Relaxed structures from a DFT study of SiH3(NiPr2) adsorbed on bare cubic TaN(100), distorted

They can include metastable forms and reference structures, such as a clean host or a free molecule. Learned potentials proposed many of the starting structures, and made any amorphous part.

A slab (6 C, 17 H, 49 N, 1 Si and 48 Ta atoms), relaxed in r2SCAN+rVV10 with the first 32 atoms held:
121
Lattice="12.4087 0 0 0 12.4087 0 0 0 26" pbc="T T F"
N 0 0 5
N 3.102 0 5
N 6.204 0 5
N 9.306 0 5
Ta 1.551 1.551 5
Ta 4.653 1.551 5
Ta 7.755 1.551 5
Ta 10.858 1.551 5
N 0 3.102 5
N 3.102 3.102 5
N 6.204 3.102 5
N 9.306 3.102 5
Ta 1.551 4.653 5
Ta 4.653 4.653 5
Ta 7.755 4.653 5
Ta 10.858 4.653 5
N 0 6.204 5
N 3.102 6.204 5
N 6.204 6.204 5
N 9.306 6.204 5
Ta 1.551 7.755 5
Ta 4.653 7.755 5
Ta 7.755 7.755 5
Ta 10.858 7.755 5
N 0 9.306 5
N 3.102 9.306 5
N 6.204 9.306 5
N 9.306 9.306 5
Ta 1.551 10.858 5
Ta 4.653 10.858 5
Ta 7.755 10.858 5
Ta 10.858 10.858 5
N 4.601 1.361 7.134
N 1.607 1.719 7.096
N 7.793 1.727 7.098
Ta 3.284 3.124 7.137
Ta 9.476 3.124 7.137
N 1.585 4.493 7.105
N 7.765 4.472 7.079
N 4.658 4.845 7.13
N 10.865 4.833 7.144
Ta 9.141 6.185 7.117
N 4.658 7.568 7.13
N 10.845 7.558 7.133
N 1.605 7.93 7.1
N 7.785 7.911 7.099
Ta 3.295 9.3 7.132
Ta 9.489 9.273 7.149
N 1.594 10.679 7.106
N 7.808 10.686 7.1
N 10.813 11.037 7.146
N 4.617 11.053 7.13
Ta 6.323 0 7.186
Ta 9.107 0.004 7.161
N 10.815 1.37 7.154
Ta 6.112 3.094 7.207
Ta 12.332 3.087 7.204
Ta 0.148 6.219 7.206
Ta 2.937 6.205 7.162
Ta 6.372 6.198 7.241
Ta 6.123 9.318 7.201
Ta 12.331 9.308 7.195
Ta 0.115 12.406 7.194
Ta 2.9 12.402 7.161
Ta 1.451 1.603 9.218
Ta 4.778 1.649 9.247
Ta 7.64 1.635 9.215
Ta 11.006 1.625 9.248
Ta 1.469 4.535 9.218
Ta 4.78 4.546 9.242
Ta 1.437 7.832 9.215
Ta 4.768 7.878 9.238
Ta 1.443 10.793 9.22
Ta 4.763 10.775 9.239
Ta 7.625 10.793 9.218
Ta 10.991 10.757 9.243
N 9.279 -0.001 9.3
Ta 11.058 4.467 9.252
Ta 7.621 4.564 9.271
N 3.085 6.202 9.305
Ta 7.576 7.906 9.263
Ta 10.995 7.889 9.271
N 3.083 12.403 9.318
N 3.131 3.083 9.432
N 9.346 3.077 9.379
N 9.343 6.178 9.354
N 3.115 9.318 9.412
N 9.313 9.342 9.384
N 0.001 6.177 9.497
N 6.144 6.22 9.518
N 6.17 0.01 9.554
N 12.385 12.396 9.574
N 6.192 3.075 9.939
N 0.055 9.331 9.922
N 0.059 3.048 9.966
N 6.167 9.358 9.967
H 8.093 5.112 11.131
Si 9.23 6.296 11.1
H 10.331 7.526 11.112
H 8.117 7.365 11.332
H 11.867 6.58 11.935
H 8.661 3.034 11.968
H 0.147 4.206 12.293
N 10.165 5.452 12.296
H 10.359 2.741 12.369
C 9.405 3.098 12.764
C 11.457 6.018 12.775
C 0.072 4.934 13.103
H 7.412 5.012 13.119
H 1.051 5.399 13.24
C 9.536 4.524 13.283
H 9.095 2.433 13.573
H 10.593 7.802 13.648
C 8.216 5.042 13.855
C 11.264 6.989 13.934
H 12.249 4.396 14.025
H 10.236 4.489 14.12
H 8.324 6.068 14.212
H 12.222 7.424 14.226
H 7.913 4.418 14.699
H 10.846 6.49 14.813

A slab (6 C, 17 H, 49 N, 1 Si and 48 Ta atoms), relaxed in r2SCAN+rVV10 with the first 32 atoms held:
121
Lattice="12.4087 0 0 0 12.4087 0 0 0 26" pbc="T T F"
N 0 0 5
N 3.102 0 5
N 6.204 0 5
N 9.306 0 5
Ta 1.551 1.551 5
Ta 4.653 1.551 5
Ta 7.755 1.551 5
Ta 10.858 1.551 5
N 0 3.102 5
N 3.102 3.102 5
N 6.204 3.102 5
N 9.306 3.102 5
Ta 1.551 4.653 5
Ta 4.653 4.653 5
Ta 7.755 4.653 5
Ta 10.858 4.653 5
N 0 6.204 5
N 3.102 6.204 5
N 6.204 6.204 5
N 9.306 6.204 5
Ta 1.551 7.755 5
Ta 4.653 7.755 5
Ta 7.755 7.755 5
Ta 10.858 7.755 5
N 0 9.306 5
N 3.102 9.306 5
N 6.204 9.306 5
N 9.306 9.306 5
Ta 1.551 10.858 5
Ta 4.653 10.858 5
Ta 7.755 10.858 5
Ta 10.858 10.858 5
Ta 9.109 0.007 7.126
N 4.559 1.342 7.13
N 10.753 1.434 7.143
N 1.621 1.72 7.1
N 7.785 1.749 7.12
Ta 9.397 3.216 7.148
N 1.533 4.467 7.065
N 7.612 4.484 7.065
N 4.692 4.849 7.1
N 10.952 4.821 7.134
Ta 2.921 6.169 7.13
N 10.831 7.546 7.129
N 4.595 7.559 7.147
N 1.618 7.92 7.107
N 7.888 7.88 7.105
Ta 9.504 9.304 7.13
N 1.573 10.685 7.102
N 7.796 10.693 7.107
N 4.632 11.028 7.138
N 10.839 11.066 7.123
Ta 0.111 0.03 7.179
Ta 6.311 0.004 7.213
Ta 3.268 3.148 7.157
Ta 6.026 3.072 7.235
Ta 12.322 3.083 7.215
Ta 9.188 6.101 7.171
Ta 0.18 6.209 7.215
Ta 6.331 6.265 7.208
Ta 3.301 9.286 7.157
Ta 6.159 9.29 7.181
Ta 12.327 9.312 7.2
Ta 2.888 12.393 7.158
Ta 7.655 1.46 9.203
Ta 1.402 1.648 9.221
Ta 4.749 1.582 9.212
Ta 11.015 4.554 9.248
Ta 7.834 4.689 9.166
Ta 1.353 7.946 9.237
Ta 7.629 7.884 9.223
Ta 10.95 7.874 9.229
Ta 1.409 10.809 9.22
Ta 4.781 10.75 9.245
Ta 7.636 10.797 9.231
Ta 10.942 10.781 9.227
Ta 10.978 1.685 9.254
Ta 4.791 4.487 9.256
Ta 1.429 4.561 9.26
Ta 4.796 7.891 9.284
N 3.056 12.398 9.303
N 9.279 12.396 9.339
N 3.1 3.058 9.375
N 9.329 3.089 9.423
N 3.106 6.21 9.374
N 6.224 6.182 9.444
N 9.332 6.238 9.369
N 3.095 9.328 9.409
N 9.306 9.326 9.419
N 12.352 0.018 9.539
N 12.384 6.24 9.512
N 6.347 3.072 9.573
N 6.159 12.378 9.642
N 12.364 9.36 9.946
N 12.4 3.082 9.991
N 6.246 9.338 9.988
H 1.986 4.963 11.093
Si 3.156 6.102 11.12
H 4.277 7.332 11.138
H 3.784 1.976 11.473
H 5.919 6.331 11.658
H 7.017 4.094 11.757
N 4.385 4.914 11.757
H 5.488 2.421 11.857
H 2.252 6.972 11.948
C 4.464 2.394 12.229
H 1.863 3.286 12.296
C 5.582 5.606 12.393
C 6.76 4.676 12.648
C 3.972 3.77 12.679
H 7.627 5.281 12.923
H 4.434 1.701 13.074
C 2.503 3.682 13.084
H 2.104 4.647 13.403
H 6.588 3.967 13.462
H 4.414 7.104 13.451
H 4.504 3.981 13.607
C 5.205 6.379 13.654
H 2.44 3 13.936
H 6.075 6.933 14.009
H 4.876 5.729 14.468

A slab (6 C, 17 H, 49 N, 1 Si and 48 Ta atoms), relaxed in r2SCAN+rVV10 with the first 32 atoms held:
121
Lattice="12.4087 0 0 0 12.4087 0 0 0 26" pbc="T T F"
N 0 0 5
N 3.102 0 5
N 6.204 0 5
N 9.306 0 5
Ta 1.551 1.551 5
Ta 4.653 1.551 5
Ta 7.755 1.551 5
Ta 10.858 1.551 5
N 0 3.102 5
N 3.102 3.102 5
N 6.204 3.102 5
N 9.306 3.102 5
Ta 1.551 4.653 5
Ta 4.653 4.653 5
Ta 7.755 4.653 5
Ta 10.858 4.653 5
N 0 6.204 5
N 3.102 6.204 5
N 6.204 6.204 5
N 9.306 6.204 5
Ta 1.551 7.755 5
Ta 4.653 7.755 5
Ta 7.755 7.755 5
Ta 10.858 7.755 5
N 0 9.306 5
N 3.102 9.306 5
N 6.204 9.306 5
N 9.306 9.306 5
Ta 1.551 10.858 5
Ta 4.653 10.858 5
Ta 7.755 10.858 5
Ta 10.858 10.858 5
Ta 9.158 0.009 7.114
N 4.634 1.376 7.096
N 10.856 1.375 7.119
N 7.755 1.726 7.133
N 1.541 1.759 7.096
Ta 3.291 3.102 7.119
Ta 9.447 3.1 7.124
N 1.547 4.454 7.094
N 7.764 4.484 7.13
N 4.621 4.825 7.119
N 10.844 4.84 7.124
Ta 9.156 6.21 7.113
N 4.607 7.567 7.099
N 10.854 7.588 7.146
N 1.633 7.933 7.103
N 7.777 7.939 7.13
Ta 9.476 9.306 7.11
N 1.635 10.687 7.111
N 7.789 10.683 7.137
N 4.605 11.052 7.108
Ta 2.911 0.046 7.172
Ta 6.034 3.101 7.206
Ta 0.147 6.216 7.205
Ta 2.898 6.167 7.176
Ta 6.297 6.217 7.219
Ta 3.34 9.309 7.154
Ta 6.074 9.314 7.185
Ta 12.345 9.308 7.212
N 10.845 11.029 7.151
Ta 0.143 12.398 7.216
Ta 6.295 12.403 7.219
Ta 12.28 3.112 7.256
Ta 1.417 1.433 9.221
Ta 7.62 1.436 9.237
Ta 10.902 1.633 9.212
Ta 10.943 4.561 9.214
Ta 1.418 4.682 9.249
Ta 7.657 4.791 9.231
Ta 4.792 7.692 9.22
Ta 7.658 7.666 9.238
Ta 1.437 7.837 9.223
Ta 10.996 7.858 9.246
Ta 10.995 10.726 9.25
Ta 1.432 10.761 9.226
Ta 4.779 10.967 9.231
Ta 7.641 10.98 9.248
Ta 4.803 1.44 9.272
Ta 4.862 4.83 9.256
N 3.145 9.303 9.342
N 9.326 9.305 9.345
N 3.154 3.134 9.363
N 9.291 3.108 9.363
N 3.095 6.232 9.376
N 9.315 6.224 9.356
N 3.067 12.365 9.403
N 9.294 12.407 9.361
N 6.248 3.123 9.471
N 6.249 9.324 9.537
N 0.029 3.057 9.617
N 12.354 6.22 9.578
N 12.332 12.374 9.587
N 6.258 6.263 9.975
N 0.027 9.292 9.958
N 6.234 12.379 9.986
Si 3.067 3.049 11.114
H 1.848 4.186 11.11
H 4.223 1.896 11.151
H 1.989 1.963 11.38
H 2.856 5.759 11.817
H 6.33 2.424 12.023
N 3.966 4.055 12.222
H 6.688 4.128 12.333
H 5.243 6.418 12.268
C 3.39 5.355 12.678
C 6.282 3.214 12.773
C 4.468 6.376 13.035
H 4.007 7.364 13.113
H 4.29 1.325 13.193
C 4.857 3.435 13.257
H 1.581 4.506 13.523
H 6.916 2.923 13.614
C 2.389 5.181 13.815
C 4.274 2.169 13.885
H 4.945 6.171 13.996
H 4.91 4.174 14.058
H 1.948 6.146 14.076
H 3.246 2.331 14.213
H 2.865 4.782 14.713
H 4.867 1.887 14.759

A slab (6 C, 17 H, 49 N, 1 Si and 48 Ta atoms), relaxed in r2SCAN+rVV10 with the first 32 atoms held:
121
Lattice="12.4087 0 0 0 12.4087 0 0 0 26" pbc="T T F"
N 0 0 5
N 3.102 0 5
N 6.204 0 5
N 9.306 0 5
Ta 1.551 1.551 5
Ta 4.653 1.551 5
Ta 7.755 1.551 5
Ta 10.858 1.551 5
N 0 3.102 5
N 3.102 3.102 5
N 6.204 3.102 5
N 9.306 3.102 5
Ta 1.551 4.653 5
Ta 4.653 4.653 5
Ta 7.755 4.653 5
Ta 10.858 4.653 5
N 0 6.204 5
N 3.102 6.204 5
N 6.204 6.204 5
N 9.306 6.204 5
Ta 1.551 7.755 5
Ta 4.653 7.755 5
Ta 7.755 7.755 5
Ta 10.858 7.755 5
N 0 9.306 5
N 3.102 9.306 5
N 6.204 9.306 5
N 9.306 9.306 5
Ta 1.551 10.858 5
Ta 4.653 10.858 5
Ta 7.755 10.858 5
Ta 10.858 10.858 5
N 4.666 1.344 7.103
N 10.857 1.377 7.141
N 1.602 1.723 7.107
N 7.756 1.727 7.097
Ta 3.311 3.082 7.15
Ta 9.465 3.086 7.125
N 1.606 4.463 7.106
N 7.767 4.475 7.141
N 4.591 4.835 7.11
N 10.834 4.823 7.148
Ta 9.145 6.202 7.118
N 4.586 7.578 7.109
N 1.613 7.942 7.1
N 7.763 7.93 7.139
Ta 9.459 9.308 7.114
N 1.597 10.687 7.109
N 7.756 10.674 7.09
N 10.854 11.023 7.147
N 4.665 11.068 7.104
Ta 9.166 12.402 7.11
Ta 0.152 0.005 7.197
Ta 2.921 0.001 7.156
Ta 6.064 3.107 7.212
Ta 12.333 3.107 7.211
Ta 0.128 6.2 7.193
Ta 2.879 6.202 7.154
Ta 6.279 6.204 7.219
N 10.837 7.577 7.152
Ta 3.306 9.337 7.152
Ta 6.065 9.307 7.222
Ta 12.334 9.291 7.21
Ta 6.375 12.403 7.276
Ta 7.593 1.541 9.245
Ta 1.42 1.64 9.222
Ta 4.703 1.582 9.197
Ta 10.992 4.547 9.247
Ta 1.448 4.578 9.227
Ta 4.775 4.731 9.231
Ta 7.64 4.776 9.238
Ta 7.643 7.638 9.236
Ta 4.78 7.694 9.231
Ta 1.457 7.821 9.224
Ta 11.005 7.839 9.246
Ta 1.457 10.745 9.22
Ta 11.059 10.664 9.249
Ta 4.712 10.82 9.201
Ta 11.002 1.704 9.276
N 9.303 3.13 9.329
N 9.309 6.205 9.349
N 9.336 9.296 9.326
Ta 7.627 10.918 9.271
N 3.06 12.406 9.338
N 3.129 3.124 9.4
N 3.081 6.203 9.354
N 3.143 9.274 9.425
N 9.373 12.393 9.371
N 12.402 12.388 9.493
N 6.072 0.007 9.631
N 6.218 3.138 9.594
N 12.392 6.195 9.563
N 6.245 9.291 9.587
N 6.183 6.21 9.919
N 0.058 3.14 9.953
N 0.06 9.255 9.973
Si 9.239 0.126 11.119
H 10.315 1.352 11.142
H 8.084 11.356 11.132
H 8.09 1.191 11.28
H 8.669 9.294 11.937
H 11.823 0.42 12.027
H 0.092 10.458 12.343
H 10.341 9.002 12.427
N 10.108 11.714 12.368
C 9.365 9.349 12.776
C 11.402 12.26 12.857
H 7.345 11.257 13.095
C 0.002 11.16 13.175
C 9.463 10.768 13.322
H 0.981 11.612 13.35
H 9.014 8.668 13.556
H 10.553 1.634 13.744
C 8.123 11.268 13.86
C 11.21 0.809 14.028
H 12.151 10.595 14.074
H 10.136 10.73 14.181
H 8.216 12.286 14.244
H 12.17 1.228 14.336
H 7.791 10.624 14.677
H 10.775 0.305 14.894

A slab (6 C, 17 H, 49 N, 1 Si and 48 Ta atoms), relaxed in r2SCAN+rVV10 with the first 32 atoms held:
121
Lattice="12.4087 0 0 0 12.4087 0 0 0 26" pbc="T T F"
N 0 0 5
N 3.102 0 5
N 6.204 0 5
N 9.306 0 5
Ta 1.551 1.551 5
Ta 4.653 1.551 5
Ta 7.755 1.551 5
Ta 10.858 1.551 5
N 0 3.102 5
N 3.102 3.102 5
N 6.204 3.102 5
N 9.306 3.102 5
Ta 1.551 4.653 5
Ta 4.653 4.653 5
Ta 7.755 4.653 5
Ta 10.858 4.653 5
N 0 6.204 5
N 3.102 6.204 5
N 6.204 6.204 5
N 9.306 6.204 5
Ta 1.551 7.755 5
Ta 4.653 7.755 5
Ta 7.755 7.755 5
Ta 10.858 7.755 5
N 0 9.306 5
N 3.102 9.306 5
N 6.204 9.306 5
N 9.306 9.306 5
Ta 1.551 10.858 5
Ta 4.653 10.858 5
Ta 7.755 10.858 5
Ta 10.858 10.858 5
Ta 9.17 -0.001 7.109
N 4.609 1.336 7.103
N 10.804 1.478 7.129
N 1.577 1.74 7.098
N 7.786 1.739 7.132
Ta 3.306 3.067 7.129
Ta 9.351 3.277 7.147
N 1.589 4.473 7.105
N 4.625 4.82 7.079
N 10.991 4.813 7.106
N 4.633 7.571 7.096
N 10.846 7.585 7.125
N 7.782 7.802 7.073
N 1.625 7.972 7.099
Ta 9.468 9.325 7.102
N 1.601 10.694 7.099
N 7.774 10.673 7.139
N 4.623 11.039 7.108
Ta 0.146 0.026 7.193
Ta 2.89 0.019 7.166
Ta 6.025 3.105 7.178
N 7.614 4.563 7.15
Ta 9.227 6.064 7.15
Ta 0.197 6.233 7.19
Ta 2.923 6.211 7.152
Ta 3.353 9.294 7.16
Ta 6.06 9.259 7.186
Ta 12.334 9.32 7.22
N 10.859 11.049 7.16
Ta 6.301 12.403 7.225
Ta 12.34 3.113 7.275
Ta 6.249 6.214 7.449
Ta 4.775 1.425 9.213
Ta 7.625 1.452 9.223
Ta 1.431 1.622 9.22
Ta 10.962 1.664 9.219
Ta 1.42 4.609 9.221
Ta 10.94 4.569 9.219
Ta 1.459 7.854 9.212
Ta 11.024 7.893 9.224
Ta 1.46 10.791 9.214
Ta 11.016 10.758 9.246
Ta 4.793 10.952 9.221
Ta 7.658 11.016 9.236
N 3.097 3.073 9.333
N 9.268 3.117 9.342
Ta 4.645 4.673 9.296
N 9.396 6.2 9.297
Ta 7.745 7.738 9.35
N 3.154 9.313 9.327
N 9.388 9.376 9.326
N 9.318 0.03 9.355
N 3.037 6.227 9.356
N 6.256 9.382 9.441
N 3.063 12.406 9.386
N 6.215 3.074 9.466
Ta 7.62 4.829 9.534
N 12.395 6.222 9.54
Ta 4.827 7.637 9.533
N 12.377 0.02 9.55
N 0.028 3.106 9.845
N 0.049 9.326 9.921
N 6.199 12.404 9.939
N 5.545 5.576 10.693
H 7.971 7.859 11.193
H 4.842 8.007 11.274
Si 6.73 6.589 11.415
H 10.361 4.037 11.451
H 9.545 6.46 11.494
H 7.094 2.347 11.684
N 7.94 5.193 11.844
H 8.835 2.604 11.95
C 10.387 4.71 12.322
C 9.276 5.749 12.271
C 7.848 2.697 12.399
H 11.361 5.202 12.365
H 5.379 3.884 12.495
H 6.367 7.136 12.743
C 7.517 4.125 12.838
H 10.313 4.043 13.186
H 7.796 2.028 13.261
C 6.062 4.168 13.295
H 8.509 7.349 13.534
C 9.232 6.535 13.582
H 8.117 4.321 13.73
H 5.769 5.152 13.658
H 10.217 6.972 13.758
H 5.947 3.455 14.115
H 8.993 5.915 14.448

A slab (48 N and 48 Ta atoms), relaxed in r2SCAN+rVV10 with the first 32 atoms held:
96
Lattice="12.4087 0 0 0 12.4087 0 0 0 22" pbc="T T F"
N 0 0 5
N 3.102 0 5
N 6.204 0 5
N 9.306 0 5
Ta 1.551 1.551 5
Ta 4.653 1.551 5
Ta 7.755 1.551 5
Ta 10.858 1.551 5
N 0 3.102 5
N 3.102 3.102 5
N 6.204 3.102 5
N 9.306 3.102 5
Ta 1.551 4.653 5
Ta 4.653 4.653 5
Ta 7.755 4.653 5
Ta 10.858 4.653 5
N 0 6.204 5
N 3.102 6.204 5
N 6.204 6.204 5
N 9.306 6.204 5
Ta 1.551 7.755 5
Ta 4.653 7.755 5
Ta 7.755 7.755 5
Ta 10.858 7.755 5
N 0 9.306 5
N 3.102 9.306 5
N 6.204 9.306 5
N 9.306 9.306 5
Ta 1.551 10.858 5
Ta 4.653 10.858 5
Ta 7.755 10.858 5
Ta 10.858 10.858 5
N 4.64 1.361 7.138
N 10.844 1.361 7.138
N 1.596 1.731 7.108
N 7.799 1.732 7.108
Ta 3.296 3.102 7.119
Ta 9.501 3.102 7.119
N 1.596 4.472 7.108
N 7.799 4.472 7.108
N 4.641 4.843 7.138
N 10.845 4.843 7.138
N 4.641 7.566 7.138
N 10.845 7.565 7.137
N 1.595 7.936 7.108
N 7.801 7.935 7.107
Ta 3.297 9.306 7.119
Ta 9.501 9.306 7.119
N 1.595 10.676 7.108
N 7.801 10.677 7.108
N 4.64 11.046 7.138
N 10.844 11.047 7.137
Ta 0.136 0 7.218
Ta 2.923 -0.001 7.152
Ta 6.341 -0.001 7.218
Ta 9.127 0 7.152
Ta 6.116 3.102 7.218
Ta 12.322 3.102 7.217
Ta 0.137 6.204 7.218
Ta 2.924 6.204 7.152
Ta 6.342 6.204 7.218
Ta 9.127 6.203 7.152
Ta 6.118 9.306 7.217
Ta 12.32 9.306 7.217
Ta 1.459 1.581 9.214
Ta 4.785 1.646 9.237
Ta 7.664 1.58 9.214
Ta 10.99 1.646 9.238
Ta 1.459 4.623 9.215
Ta 4.785 4.558 9.237
Ta 7.665 4.624 9.214
Ta 10.99 4.558 9.237
Ta 1.46 7.782 9.214
Ta 7.664 7.787 9.215
Ta 10.989 7.849 9.236
Ta 4.787 7.851 9.238
Ta 1.46 10.831 9.213
Ta 4.787 10.761 9.238
Ta 7.663 10.825 9.215
Ta 10.988 10.763 9.236
N 3.09 0 9.332
N 9.294 -0.001 9.332
N 3.09 6.204 9.333
N 9.294 6.204 9.333
N 3.13 3.102 9.394
N 9.335 3.102 9.393
N 3.131 9.306 9.392
N 9.335 9.306 9.395
N 6.174 -0.001 9.591
N 12.377 0 9.592
N 6.174 6.204 9.59
N 12.378 6.204 9.593
N 0.052 3.102 9.841
N 6.257 3.102 9.836
N 0.053 9.306 9.832
N 6.256 9.306 9.845

A slab (6 C, 17 H, 49 N, 1 Si and 48 Ta atoms), relaxed in rev-vdW-DF2 with the first 32 atoms held:
121
Lattice="12.4534 0 0 0 12.4534 0 0 0 26.0936" pbc="T T F"
N 0 0 5.018
N 3.113 0 5.018
N 6.226 0 5.018
N 9.339 0 5.018
Ta 1.557 1.557 5.018
Ta 4.67 1.557 5.018
Ta 7.783 1.557 5.018
Ta 10.897 1.557 5.018
N 0 3.113 5.018
N 3.113 3.113 5.018
N 6.226 3.113 5.018
N 9.339 3.113 5.018
Ta 1.557 4.67 5.018
Ta 4.67 4.67 5.018
Ta 7.783 4.67 5.018
Ta 10.897 4.67 5.018
N 0 6.226 5.018
N 3.113 6.226 5.018
N 6.226 6.226 5.018
N 9.339 6.226 5.018
Ta 1.557 7.783 5.018
Ta 4.67 7.783 5.018
Ta 7.783 7.783 5.018
Ta 10.897 7.783 5.018
N 0 9.339 5.018
N 3.113 9.339 5.018
N 6.226 9.339 5.018
N 9.339 9.339 5.018
Ta 1.557 10.897 5.018
Ta 4.67 10.897 5.018
Ta 7.783 10.897 5.018
Ta 10.897 10.897 5.018
N 1.584 1.723 7.145
N 7.792 1.732 7.142
N 1.579 4.503 7.145
N 7.775 4.492 7.105
N 10.893 7.597 7.143
N 7.781 7.948 7.12
N 1.575 7.954 7.144
N 7.806 10.72 7.144
Ta 0.102 -0.001 7.238
Ta 9.157 0 7.17
N 4.636 1.377 7.163
N 10.859 1.384 7.18
Ta 3.271 3.123 7.181
Ta 9.487 3.129 7.174
Ta 12.358 3.1 7.232
N 10.886 4.843 7.162
N 4.668 4.852 7.157
Ta 0.129 6.23 7.232
Ta 2.955 6.228 7.176
Ta 9.177 6.219 7.154
N 4.667 7.606 7.156
Ta 3.272 9.34 7.174
Ta 6.115 9.349 7.243
Ta 9.493 9.305 7.191
Ta 12.346 9.34 7.245
N 1.569 10.726 7.154
N 4.64 11.079 7.157
N 10.859 11.063 7.171
Ta 2.932 12.452 7.174
Ta 6.335 12.451 7.231
Ta 6.109 3.11 7.258
Ta 6.381 6.223 7.261
Ta 1.483 1.567 9.265
Ta 4.756 1.623 9.287
Ta 7.706 1.569 9.251
Ta 11.015 1.608 9.288
Ta 11.076 4.493 9.275
Ta 1.501 4.597 9.256
Ta 4.745 4.588 9.274
Ta 7.665 4.626 9.3
Ta 1.472 7.803 9.255
Ta 4.742 7.877 9.271
Ta 7.629 7.89 9.287
Ta 10.995 7.907 9.3
Ta 4.742 10.84 9.279
Ta 10.99 10.832 9.281
Ta 1.477 10.879 9.266
Ta 7.69 10.892 9.257
N 9.318 0 9.385
N 9.366 3.093 9.43
N 3.091 6.224 9.384
N 9.373 6.201 9.415
N 9.329 9.378 9.439
N 3.099 12.447 9.399
N 3.128 3.093 9.495
N 12.44 6.2 9.544
N 3.115 9.349 9.469
N 6.192 0.007 9.623
N 6.158 6.241 9.555
N 12.433 12.442 9.634
N 6.236 3.089 9.773
N 0.057 9.362 9.779
N 6.209 9.388 9.816
N 0.069 3.063 9.873
H 8.077 5.153 11.176
Si 9.243 6.337 11.177
H 10.37 7.562 11.174
H 8.115 7.427 11.343
H 8.564 3.121 12.093
H 11.86 6.566 12.062
H 0.009 4.176 12.402
N 10.099 5.527 12.454
H 10.245 2.801 12.58
C 9.276 3.189 12.928
C 11.424 6.027 12.917
C 12.393 4.886 13.241
H 7.305 5.183 13.156
C 9.413 4.627 13.431
H 0.942 5.301 13.421
H 8.913 2.538 13.739
H 10.661 7.871 13.784
C 8.078 5.186 13.938
H 12.104 4.326 14.144
C 11.294 7.019 14.075
H 10.08 4.595 14.306
H 8.199 6.216 14.303
H 12.284 7.407 14.357
H 7.708 4.568 14.77
H 10.853 6.55 14.968

A slab (6 C, 17 H, 49 N, 1 Si and 48 Ta atoms), relaxed in vdW-DF2 with the first 32 atoms held:
121
Lattice="12.7711 0 0 0 12.7711 0 0 0 26.7592" pbc="T T F"
N 0 0 5.146
N 3.193 0 5.146
N 6.385 0 5.146
N 9.578 0 5.146
Ta 1.596 1.596 5.146
Ta 4.789 1.596 5.146
Ta 7.981 1.596 5.146
Ta 11.175 1.596 5.146
N 0 3.193 5.146
N 3.193 3.193 5.146
N 6.385 3.193 5.146
N 9.578 3.193 5.146
Ta 1.596 4.789 5.146
Ta 4.789 4.789 5.146
Ta 7.981 4.789 5.146
Ta 11.175 4.789 5.146
N 0 6.385 5.146
N 3.193 6.385 5.146
N 6.385 6.385 5.146
N 9.578 6.385 5.146
Ta 1.596 7.981 5.146
Ta 4.789 7.981 5.146
Ta 7.981 7.981 5.146
Ta 11.175 7.981 5.146
N 0 9.578 5.146
N 3.193 9.578 5.146
N 6.385 9.578 5.146
N 9.578 9.578 5.146
Ta 1.596 11.175 5.146
Ta 4.789 11.175 5.146
Ta 7.981 11.175 5.146
Ta 11.175 11.175 5.146
N 7.82 4.613 7.21
N 1.692 1.756 7.314
N 8.01 1.774 7.335
Ta 3.396 3.213 7.334
N 1.634 4.655 7.347
N 8.085 8.064 7.32
N 1.709 8.181 7.324
Ta 9.823 9.534 7.346
Ta 3.433 9.555 7.341
N 1.655 11.002 7.328
N 8.082 10.979 7.309
Ta 0.105 0.021 7.394
Ta 9.354 0.013 7.381
N 4.71 1.365 7.364
N 11.084 1.516 7.373
Ta 6.253 3.154 7.446
Ta 9.618 3.343 7.421
N 11.284 4.913 7.358
N 4.802 4.983 7.356
Ta 9.459 6.219 7.372
Ta 0.152 6.443 7.408
Ta 3.024 6.394 7.386
N 11.093 7.725 7.393
N 4.798 7.783 7.363
Ta 6.335 9.575 7.429
Ta 12.745 9.574 7.413
N 4.75 11.363 7.351
N 11.116 11.38 7.368
Ta 2.975 12.764 7.394
Ta 6.501 12.755 7.386
Ta 12.749 3.157 7.486
Ta 6.539 6.384 7.505
N 9.523 0 9.524
Ta 1.46 1.651 9.536
Ta 7.85 1.737 9.533
Ta 1.5 4.621 9.544
N 3.163 6.389 9.528
Ta 1.463 8.073 9.521
Ta 11.336 11.025 9.535
Ta 1.461 11.068 9.529
Ta 4.924 11.087 9.535
Ta 7.831 11.132 9.503
N 3.144 12.757 9.544
Ta 4.93 1.728 9.555
Ta 11.326 1.688 9.554
Ta 11.392 4.563 9.558
Ta 4.959 4.682 9.566
Ta 7.905 4.725 9.591
Ta 4.918 8.146 9.555
Ta 11.353 8.108 9.575
Ta 7.771 8.183 9.552
N 9.598 9.601 9.606
N 9.626 3.129 9.722
N 3.226 3.175 9.677
N 9.671 6.33 9.699
N 3.207 9.604 9.66
N 6.344 0.036 9.803
N 0.029 6.327 9.751
N 6.315 6.425 9.798
N 12.729 12.748 9.804
N 0.054 3.128 10.332
N 6.371 3.191 10.268
N 0.061 9.598 10.294
N 6.348 9.649 10.316
H 8.335 5.297 11.433
H 10.655 7.711 11.429
Si 9.507 6.51 11.46
H 8.405 7.572 11.659
H 12.133 6.7 12.43
H 8.775 3.261 12.519
N 10.321 5.713 12.789
H 12.684 4.314 12.915
H 10.437 2.976 13.056
C 11.661 6.216 13.283
C 9.465 3.373 13.356
H 7.477 5.388 13.448
C 12.607 5.067 13.702
C 9.586 4.847 13.799
H 0.833 5.477 13.881
H 10.918 8.123 14.043
H 9.088 2.769 14.187
C 8.224 5.429 14.243
C 11.515 7.278 14.395
H 12.287 4.573 14.623
H 8.331 6.467 14.566
H 10.216 4.855 14.689
H 12.498 7.656 14.686
H 7.84 4.849 15.086
H 11.037 6.867 15.288
